Relaxed surfaces of ScAlCO (P63mc)

Miller indices refer to the conventional cell with roughly a = 3.2 Å, c = 10.2 Å. A slab's termination, or an adsorbate's site, needn't be the most stable one. Unless it was free, the lattice is the bulk crystal's, which may come from another functional.

A (11-20) slab (14 Al, 14 C, 14 O and 14 Sc atoms), relaxed in r2SCAN+rVV10:
56
Lattice="5.6084 0 0 0 10.1546 0 0 0 24.614" pbc="T T F"
Sc 4.738 0.046 7.547
C 0.853 1.327 7.515
O 2.623 3.99 7.483
Sc 0.87 5.123 7.547
C 4.755 6.404 7.515
O 2.985 9.068 7.483
Al 2.478 2.288 7.693
Al 3.13 7.366 7.693
C 3.716 1.43 9.016
Sc 3.73 4.99 8.954
C 1.893 6.507 9.016
Sc 1.878 10.067 8.954
Al 5.596 2.202 9.066
O 0.016 4.009 9.065
Al 0.012 7.279 9.066
O 5.593 9.086 9.065
Sc 4.678 0.001 10.712
C 0.907 1.405 10.698
Al 2.758 2.193 10.694
O 2.795 3.985 10.691
Sc 0.93 5.078 10.712
C 4.701 6.482 10.698
Al 2.85 7.271 10.694
O 2.813 9.062 10.691
C 3.728 1.397 12.307
Al 5.607 2.198 12.307
O 0.007 3.997 12.307
Sc 3.747 5.071 12.307
C 1.88 6.474 12.307
Al 0.001 7.275 12.307
O 5.602 9.074 12.307
Sc 1.861 10.148 12.307
Sc 4.678 0.001 13.902
C 0.907 1.405 13.916
Al 2.758 2.193 13.92
O 2.795 3.985 13.923
Sc 0.93 5.078 13.902
C 4.701 6.482 13.916
Al 2.85 7.271 13.92
O 2.813 9.062 13.923
Al 5.596 2.202 15.548
O 0.016 4.009 15.549
Al 0.012 7.279 15.548
O 5.593 9.086 15.549
C 3.716 1.43 15.598
C 1.893 6.507 15.598
Sc 3.73 4.99 15.66
Sc 1.878 10.067 15.66
Al 2.478 2.288 16.921
Al 3.13 7.366 16.921
Sc 4.738 0.046 17.067
C 0.853 1.327 17.099
O 2.623 3.99 17.131
Sc 0.87 5.123 17.067
C 4.755 6.404 17.099
O 2.985 9.068 17.131

A (11-20) slab (22 Al, 22 C, 22 O and 22 Sc atoms), relaxed in r2SCAN+rVV10 with the first 24 atoms held:
88
Lattice="5.6084 0 0 0 10.1546 0 0 0 31.09" pbc="T T F"
C 0.935 1.403 13.926
Al 2.804 2.201 13.926
O 2.804 3.994 13.926
Sc 0.935 5.075 13.926
C 4.674 6.48 13.926
Al 2.804 7.278 13.926
O 2.804 9.071 13.926
Sc 4.674 10.152 13.926
C 3.739 1.403 15.545
Al 0 2.201 15.545
O 0 3.994 15.545
Sc 3.739 5.075 15.545
C 1.869 6.48 15.545
Al 0 7.278 15.545
O 0 9.071 15.545
Sc 1.869 10.152 15.545
C 0.935 1.403 17.164
Al 2.804 2.201 17.164
O 2.804 3.994 17.164
Sc 0.935 5.075 17.164
C 4.674 6.48 17.164
Al 2.804 7.278 17.164
O 2.804 9.071 17.164
Sc 4.674 10.152 17.164
Sc 4.74 0.052 7.548
C 0.857 1.331 7.519
O 2.621 3.996 7.476
Sc 0.869 5.129 7.548
C 4.752 6.409 7.519
O 2.987 9.073 7.476
Al 2.481 2.293 7.689
Al 3.127 7.37 7.689
Sc 3.727 4.992 8.945
Sc 1.882 10.07 8.945
C 3.718 1.437 9.008
C 1.89 6.514 9.008
Al 5.599 2.207 9.068
O 0.013 4.013 9.063
Al 0.01 7.285 9.068
O 5.595 9.091 9.063
Sc 4.682 0.004 10.719
C 0.915 1.408 10.703
Al 2.768 2.196 10.688
O 2.791 3.988 10.685
Sc 0.926 5.082 10.719
C 4.693 6.485 10.703
Al 2.841 7.273 10.688
O 2.818 9.065 10.685
C 3.737 1.402 12.293
Al 0.004 2.201 12.312
O 0.002 3.997 12.301
Sc 3.741 5.075 12.28
C 1.871 6.479 12.293
Al 5.604 7.278 12.312
O 5.606 9.074 12.301
Sc 1.868 10.153 12.28
C 3.737 1.402 18.797
Al 0.004 2.201 18.778
O 0.002 3.997 18.789
Sc 3.741 5.075 18.81
C 1.871 6.479 18.797
Al 5.604 7.278 18.778
O 5.606 9.074 18.789
Sc 1.868 10.153 18.81
Sc 4.682 0.004 20.371
C 0.915 1.408 20.387
Al 2.768 2.196 20.402
O 2.791 3.988 20.405
Sc 0.926 5.082 20.371
C 4.693 6.485 20.387
Al 2.841 7.273 20.402
O 2.818 9.065 20.405
Al 5.599 2.207 22.022
O 0.013 4.013 22.027
Al 0.01 7.285 22.022
O 5.595 9.091 22.027
C 3.718 1.437 22.082
Sc 3.727 4.992 22.145
C 1.89 6.514 22.082
Sc 1.882 10.07 22.145
Al 2.481 2.293 23.401
Al 3.127 7.37 23.401
Sc 4.74 0.052 23.542
Sc 0.869 5.129 23.542
C 0.857 1.331 23.571
O 2.621 3.996 23.614
C 4.752 6.409 23.571
O 2.987 9.073 23.614
